Relaxed surfaces of NaInS2 (R-3m)

Miller indices refer to the conventional cell with roughly a = 3.8 Å, c = 20.0 Å. A slab's termination, or an adsorbate's site, needn't be the most stable one. Unless it was free, the lattice is the bulk crystal's, which may come from another functional.

A (10-14) slab (6 In, 6 Na and 12 S atoms), relaxed in r2SCAN:
24
Lattice="3.8214 0 0 0 7.9715 0 0 0 28.8208" pbc="T T F"
S 0 4.662 7.313
Na 1.911 2.448 7.446
S 0 0.204 7.603
In 1.911 6.315 7.749
In 0 0.34 10.25
Na 0 4.297 10.22
S 1.911 2.149 10.345
S 1.911 6.455 10.291
S 0 0.349 12.909
In 1.911 2.166 13.026
S 0 3.982 13.132
Na 1.911 6.136 13.078
Na 0 0.004 15.742
S 1.911 2.158 15.688
In 0 3.973 15.795
S 1.911 5.791 15.912
S 0 3.991 18.476
S 0 7.656 18.529
Na 1.911 1.843 18.601
In 1.911 5.8 18.571
In 0 7.796 21.072
S 1.911 5.936 21.217
Na 0 3.691 21.375
S 1.911 1.478 21.508

A (10-17) slab (14 In, 14 Na and 28 S atoms), relaxed in r2SCAN:
56
Lattice="7.6428 0 0 -1.9107 10.1835 0 0 0 29.9224" pbc="T T F"
Na 5.732 9.713 7.527
S 0.005 7.93 8.123
S 3.817 7.932 8.121
S 0.002 4.502 8.794
S 3.821 4.514 8.81
In 1.909 6.222 8.773
In 5.734 6.238 8.786
Na 1.937 2.555 9.602
Na 5.705 2.555 9.599
S 0 0.466 10.143
S 3.822 0.456 10.219
In 0.014 8.86 10.593
In 3.807 8.858 10.592
S 1.909 7.079 11.173
S 5.734 7.101 11.184
Na -0.003 5.001 11.705
Na 3.825 5.008 11.719
S 1.904 2.977 12.399
S 5.739 2.977 12.397
In 0 1.197 12.79
In 3.821 1.18 12.756
S -0.016 9.596 13.15
S 3.837 9.595 13.152
Na 1.909 7.536 13.938
Na 5.733 7.533 13.944
S 0.001 5.474 14.581
S 3.82 5.479 14.599
In 1.913 3.691 14.961
In 5.73 3.692 14.961
S -0.001 1.909 15.341
S 3.823 1.905 15.323
Na -0.001 10.034 15.979
Na 3.823 10.031 15.984
S 1.895 7.972 16.771
S 5.748 7.971 16.772
In 0 6.186 17.132
In 3.821 6.203 17.167
S 1.904 4.406 17.526
S 5.739 4.406 17.524
Na 0.003 2.382 18.218
Na 3.818 2.375 18.203
S 1.909 0.282 18.739
S 5.733 0.304 18.749
In 1.925 8.708 19.331
In 5.718 8.706 19.329
S 3.821 6.927 19.703
S 0 6.917 19.78
Na 1.937 4.828 20.324
Na 5.705 4.828 20.321
In 1.909 1.145 21.136
In 5.733 1.161 21.149
S -0.002 2.881 21.128
S 3.822 2.869 21.112
S 1.915 9.634 21.801
S 5.728 9.636 21.8
Na 0 7.853 22.396

A (21-34) slab (9 In, 9 Na and 18 S atoms), relaxed in r2SCAN:
36
Lattice="6.9958 0 0 2.0874 9.8926 0 0 0 24.622" pbc="T T F"
S 2.763 6.734 7.248
S 4.455 2.237 7.376
Na 8.058 9.513 7.367
In 3.708 4.527 7.838
S 1.33 0.355 8.548
Na 6.931 2.928 8.635
S 5.703 5.559 8.913
In 4.345 7.899 8.854
In 3.411 1.462 9.656
S 6.572 8.947 9.715
Na 8.128 6.468 9.784
S 2.376 3.89 9.896
Na 6.989 0.029 10.99
S 5.547 2.513 11.102
In 4.616 4.946 11.225
S 3.455 7.347 11.192
S 2.453 0.884 12.164
Na 1.044 3.47 12.311
In 5.585 8.416 12.311
S 6.63 6.056 12.458
In 4.467 1.995 13.397
S 7.716 9.486 13.43
S 3.536 4.427 13.52
Na 2.094 6.911 13.632
S 6.707 3.051 14.726
Na 0.955 0.472 14.838
S 4.599 7.886 14.907
In 5.673 5.479 14.966
S 3.38 1.382 15.709
In 6.826 8.934 15.768
Na 2.152 4.013 15.987
S 7.753 6.585 16.074
In 5.375 2.414 16.784
S 4.628 4.704 17.246
Na 3.113 7.32 17.255
S 6.321 0.206 17.374
